Relaxed surfaces of ReB2 (P63/mmc)

Miller indices refer to the conventional cell with roughly a = 2.9 Å, c = 7.5 Å. A slab's termination, or an adsorbate's site, needn't be the most stable one. Unless it was free, the lattice is the bulk crystal's, which may come from another functional.

A (10-10) slab (16 B and 8 Re atoms), relaxed in r2SCAN:
24
Lattice="2.9028 0 0 0 7.4605 0 0 0 22.8996" pbc="T T F"
Re 1.451 1.865 7.409
B 1.451 4.071 7.413
B 1.451 7.119 7.413
B 0 0.356 8.017
B 0 3.374 8.017
Re 0 5.595 8.109
Re 0 1.865 9.776
B 0 4.076 9.773
B 0 7.115 9.773
B 1.451 0.362 10.615
B 1.451 3.368 10.615
Re 1.451 5.595 10.576
Re 1.451 1.865 12.323
B 1.451 4.092 12.285
B 1.451 7.098 12.285
B 0 0.345 13.126
B 0 3.385 13.126
Re 0 5.595 13.123
Re 0 1.865 14.791
B 0 4.086 14.882
B 0 7.104 14.882
B 1.451 0.341 15.487
B 1.451 3.389 15.487
Re 1.451 5.595 15.49

A (10-10) slab with H added as an adsorbate (48 B, 1 H and 24 Re atoms), relaxed in r2SCAN with the first 36 atoms held:
73
Lattice="2.9028 7.4605 0 -8.7084 0 0 0 0 22.8996" pbc="T T F"
Re -7.257 1.865 6.159
Re -4.354 1.865 6.159
Re -1.451 1.865 6.159
B -4.354 4.071 6.163
B -1.451 4.071 6.163
B 1.451 4.071 6.163
B -4.354 7.119 6.163
B -1.451 7.119 6.163
B 1.451 7.119 6.163
B -5.806 0.356 6.767
B -2.903 0.356 6.767
B 0 0.356 6.767
B -5.806 3.374 6.767
B -2.903 3.374 6.767
B 0 3.374 6.767
Re -5.806 5.595 6.859
Re -2.903 5.595 6.859
Re 0 5.595 6.859
Re -5.806 1.865 8.526
Re -2.903 1.865 8.526
Re 0 1.865 8.526
B -5.806 4.076 8.523
B -2.903 4.076 8.523
B 0 4.076 8.523
B -5.806 7.115 8.523
B -2.903 7.115 8.523
B 0 7.115 8.523
Re -4.354 5.595 9.326
Re -1.451 5.595 9.326
Re 1.451 5.595 9.326
B -7.257 0.362 9.365
B -4.354 0.362 9.365
B -1.451 0.362 9.365
B -7.257 3.368 9.365
B -4.354 3.368 9.365
B -1.451 3.368 9.365
B -4.354 4.09 11.036
B -1.455 4.096 11.034
B 1.457 4.094 11.035
B -4.354 7.101 11.036
B -1.457 7.097 11.035
B 1.455 7.095 11.033
Re -7.256 1.864 11.075
Re -4.355 1.866 11.075
Re -1.452 1.865 11.075
B -5.804 0.347 11.887
B -2.903 0.347 11.877
B -0.003 0.341 11.88
B -5.808 3.384 11.887
B -2.9 3.389 11.881
B 0.001 3.383 11.877
Re -5.799 5.595 11.868
Re -2.909 5.596 11.869
Re 0 5.595 11.88
Re -5.806 1.865 13.546
Re -2.899 1.871 13.542
Re -0.003 1.86 13.542
B -2.889 4.097 13.641
B -0.001 4.073 13.585
B -5.82 7.094 13.641
B -2.89 7.1 13.649
B 0.001 7.117 13.583
B -5.818 4.091 13.651
B -7.261 0.336 14.242
B -4.35 3.394 14.241
Re -4.354 5.596 14.244
B -4.343 0.349 14.259
B -1.459 0.344 14.265
B -7.269 3.38 14.26
B -1.444 3.385 14.263
Re -1.416 5.596 14.285
Re 1.416 5.596 14.285
H 0.001 5.596 15.53

A (10-10) slab with H added as an adsorbate (48 B, 1 H and 24 Re atoms), relaxed in r2SCAN with the first 36 atoms held:
73
Lattice="2.9028 7.4605 0 -8.7084 0 0 0 0 22.8996" pbc="T T F"
Re -7.257 1.865 6.159
Re -4.354 1.865 6.159
Re -1.451 1.865 6.159
B -4.354 4.071 6.163
B -1.451 4.071 6.163
B 1.451 4.071 6.163
B -4.354 7.119 6.163
B -1.451 7.119 6.163
B 1.451 7.119 6.163
B -5.806 0.356 6.767
B -2.903 0.356 6.767
B 0 0.356 6.767
B -5.806 3.374 6.767
B -2.903 3.374 6.767
B 0 3.374 6.767
Re -5.806 5.595 6.859
Re -2.903 5.595 6.859
Re 0 5.595 6.859
Re -5.806 1.865 8.526
Re -2.903 1.865 8.526
Re 0 1.865 8.526
B -5.806 4.076 8.523
B -2.903 4.076 8.523
B 0 4.076 8.523
B -5.806 7.115 8.523
B -2.903 7.115 8.523
B 0 7.115 8.523
Re -4.354 5.595 9.326
Re -1.451 5.595 9.326
Re 1.451 5.595 9.326
B -7.257 0.362 9.365
B -4.354 0.362 9.365
B -1.451 0.362 9.365
B -7.257 3.368 9.365
B -4.354 3.368 9.365
B -1.451 3.368 9.365
B -4.352 4.092 11.036
B -1.452 4.091 11.037
B 1.451 4.092 11.037
B -4.353 7.101 11.033
B -1.454 7.1 11.033
B 1.451 7.098 11.034
Re -7.257 1.867 11.075
Re -4.354 1.866 11.071
Re -1.452 1.865 11.074
B -5.806 0.349 11.882
B -2.905 0.353 11.877
B 0.002 0.354 11.878
B -5.803 3.382 11.882
B -2.903 3.385 11.883
B -0.002 3.38 11.885
Re -5.805 5.597 11.882
Re -2.902 5.597 11.874
Re -0.001 5.596 11.883
Re -5.807 1.863 13.547
Re -2.904 1.868 13.55
Re 0 1.867 13.555
B -5.813 4.083 13.639
B -2.9 4.092 13.635
B 0.004 4.085 13.643
B -5.808 7.11 13.572
B -2.905 7.104 13.635
B 0.002 7.112 13.572
B -4.347 0.337 14.245
B -4.352 3.385 14.235
B -1.452 3.382 14.248
Re -4.36 5.595 14.245
Re -1.447 5.6 14.245
B -7.268 0.334 14.251
B -1.451 0.298 14.334
B -7.259 3.403 14.289
Re 1.451 5.599 14.252
H 1.452 7.015 15.484

A (10-10) slab with H added as an adsorbate (48 B, 1 H and 24 Re atoms), relaxed in r2SCAN with the first 36 atoms held:
73
Lattice="2.9028 7.4605 0 -8.7084 0 0 0 0 22.8996" pbc="T T F"
Re -7.257 1.865 6.159
Re -4.354 1.865 6.159
Re -1.451 1.865 6.159
B -4.354 4.071 6.163
B -1.451 4.071 6.163
B 1.451 4.071 6.163
B -4.354 7.119 6.163
B -1.451 7.119 6.163
B 1.451 7.119 6.163
B -5.806 0.356 6.767
B -2.903 0.356 6.767
B 0 0.356 6.767
B -5.806 3.374 6.767
B -2.903 3.374 6.767
B 0 3.374 6.767
Re -5.806 5.595 6.859
Re -2.903 5.595 6.859
Re 0 5.595 6.859
Re -5.806 1.865 8.526
Re -2.903 1.865 8.526
Re 0 1.865 8.526
B -5.806 4.076 8.523
B -2.903 4.076 8.523
B 0 4.076 8.523
B -5.806 7.115 8.523
B -2.903 7.115 8.523
B 0 7.115 8.523
Re -4.354 5.595 9.326
Re -1.451 5.595 9.326
Re 1.451 5.595 9.326
B -7.257 0.362 9.365
B -4.354 0.362 9.365
B -1.451 0.362 9.365
B -7.257 3.368 9.365
B -4.354 3.368 9.365
B -1.451 3.368 9.365
B -4.35 4.091 11.036
B -1.455 4.09 11.036
B 1.451 4.096 11.041
B -4.351 7.101 11.036
B -1.455 7.099 11.036
B 1.452 7.095 11.041
Re -7.256 1.867 11.075
Re -4.354 1.865 11.074
Re -1.453 1.863 11.075
B -5.805 0.348 11.883
B -2.906 0.343 11.882
B 0.003 0.346 11.884
B -5.802 3.387 11.882
B -2.903 3.382 11.883
B -0.002 3.384 11.884
Re -5.794 5.596 11.871
Re -2.903 5.595 11.881
Re -0.011 5.595 11.872
Re -5.807 1.865 13.545
Re -2.902 1.865 13.545
Re 0 1.865 13.545
B -5.81 4.09 13.634
B -2.902 4.087 13.633
B 0.001 4.089 13.637
B -5.808 7.102 13.636
B -2.904 7.103 13.633
B 0.003 7.101 13.633
B -7.258 0.347 14.245
B -4.354 0.341 14.241
B -4.355 3.389 14.241
B -1.451 3.383 14.246
B -1.451 0.327 14.264
B -7.258 3.402 14.262
Re -4.353 5.594 14.25
Re -1.453 5.597 14.25
Re 1.451 5.596 14.269
H 1.448 5.589 15.963

A (10-10) slab with S added as an adsorbate (48 B, 24 Re and 1 S atoms), relaxed in r2SCAN with the first 36 atoms held:
73
Lattice="2.9028 7.4605 0 -8.7084 0 0 0 0 22.8996" pbc="T T F"
Re -7.257 1.865 6.159
Re -4.354 1.865 6.159
Re -1.451 1.865 6.159
B -4.354 4.071 6.163
B -1.451 4.071 6.163
B 1.451 4.071 6.163
B -4.354 7.119 6.163
B -1.451 7.119 6.163
B 1.451 7.119 6.163
B -5.806 0.356 6.767
B -2.903 0.356 6.767
B 0 0.356 6.767
B -5.806 3.374 6.767
B -2.903 3.374 6.767
B 0 3.374 6.767
Re -5.806 5.595 6.859
Re -2.903 5.595 6.859
Re 0 5.595 6.859
Re -5.806 1.865 8.526
Re -2.903 1.865 8.526
Re 0 1.865 8.526
B -5.806 4.076 8.523
B -2.903 4.076 8.523
B 0 4.076 8.523
B -5.806 7.115 8.523
B -2.903 7.115 8.523
B 0 7.115 8.523
Re -4.354 5.595 9.326
Re -1.451 5.595 9.326
Re 1.451 5.595 9.326
B -7.257 0.362 9.365
B -4.354 0.362 9.365
B -1.451 0.362 9.365
B -7.257 3.368 9.365
B -4.354 3.368 9.365
B -1.451 3.368 9.365
B -4.347 4.098 11.033
B -1.451 4.093 11.037
B 1.446 4.099 11.032
B -4.349 7.092 11.032
B -1.451 7.098 11.037
B 1.444 7.093 11.033
Re -7.257 1.865 11.069
Re -4.351 1.865 11.07
Re -1.454 1.866 11.07
B -5.806 0.342 11.872
B -2.902 0.347 11.877
B -0.001 0.351 11.86
B -5.804 3.379 11.86
B -2.904 3.384 11.877
B 0 3.388 11.872
Re -5.806 5.595 11.882
Re -2.898 5.596 11.874
Re -0.005 5.595 11.874
Re -5.8 1.868 13.534
Re -2.903 1.865 13.533
Re -0.005 1.863 13.534
B -5.802 4.081 13.571
B -2.91 4.098 13.648
B 0.006 4.098 13.641
B -5.809 7.109 13.571
B -2.909 7.093 13.641
B 0.007 7.093 13.648
B -7.262 0.377 14.211
B -1.448 0.38 14.215
B -7.252 3.354 14.211
B -4.358 3.35 14.215
B -4.354 0.332 14.253
B -1.451 3.398 14.253
Re -4.398 5.598 14.33
Re -1.451 5.595 14.271
Re 1.496 5.593 14.33
S -5.806 5.596 16.153

A (10-10) slab with S added as an adsorbate (48 B, 24 Re and 1 S atoms), relaxed in r2SCAN with the first 36 atoms held:
73
Lattice="2.9028 7.4605 0 -8.7084 0 0 0 0 22.8996" pbc="T T F"
Re -7.257 1.865 6.159
Re -4.354 1.865 6.159
Re -1.451 1.865 6.159
B -4.354 4.071 6.163
B -1.451 4.071 6.163
B 1.451 4.071 6.163
B -4.354 7.119 6.163
B -1.451 7.119 6.163
B 1.451 7.119 6.163
B -5.806 0.356 6.767
B -2.903 0.356 6.767
B 0 0.356 6.767
B -5.806 3.374 6.767
B -2.903 3.374 6.767
B 0 3.374 6.767
Re -5.806 5.595 6.859
Re -2.903 5.595 6.859
Re 0 5.595 6.859
Re -5.806 1.865 8.526
Re -2.903 1.865 8.526
Re 0 1.865 8.526
B -5.806 4.076 8.523
B -2.903 4.076 8.523
B 0 4.076 8.523
B -5.806 7.115 8.523
B -2.903 7.115 8.523
B 0 7.115 8.523
Re -4.354 5.595 9.326
Re -1.451 5.595 9.326
Re 1.451 5.595 9.326
B -7.257 0.362 9.365
B -4.354 0.362 9.365
B -1.451 0.362 9.365
B -7.257 3.368 9.365
B -4.354 3.368 9.365
B -1.451 3.368 9.365
B -4.354 4.093 11.032
B -1.45 4.09 11.038
B 1.451 4.095 11.034
B -4.355 7.098 11.032
B -1.451 7.096 11.034
B 1.45 7.101 11.038
Re -7.25 1.866 11.07
Re -4.361 1.865 11.07
Re -1.451 1.865 11.081
B -5.806 0.343 11.873
B -2.909 0.344 11.887
B 0.006 0.351 11.887
B -5.805 3.387 11.873
B -2.909 3.38 11.887
B 0.006 3.386 11.887
Re -5.809 5.599 11.876
Re -2.9 5.592 11.876
Re 0 5.595 11.886
Re -5.806 1.865 13.545
Re -2.905 1.861 13.534
Re 0.003 1.87 13.534
B -5.804 4.091 13.609
B -2.897 4.083 13.632
B -0.009 4.091 13.625
B -5.811 7.108 13.632
B -2.904 7.1 13.609
B 0.009 7.1 13.625
B -7.245 0.328 14.24
B -4.366 3.402 14.24
Re -4.354 5.595 14.233
B -4.363 0.312 14.253
B -1.45 0.361 14.344
B -7.248 3.419 14.253
B -1.453 3.369 14.343
Re -1.456 5.617 14.262
Re 1.456 5.574 14.262
S -1.452 1.864 15.615
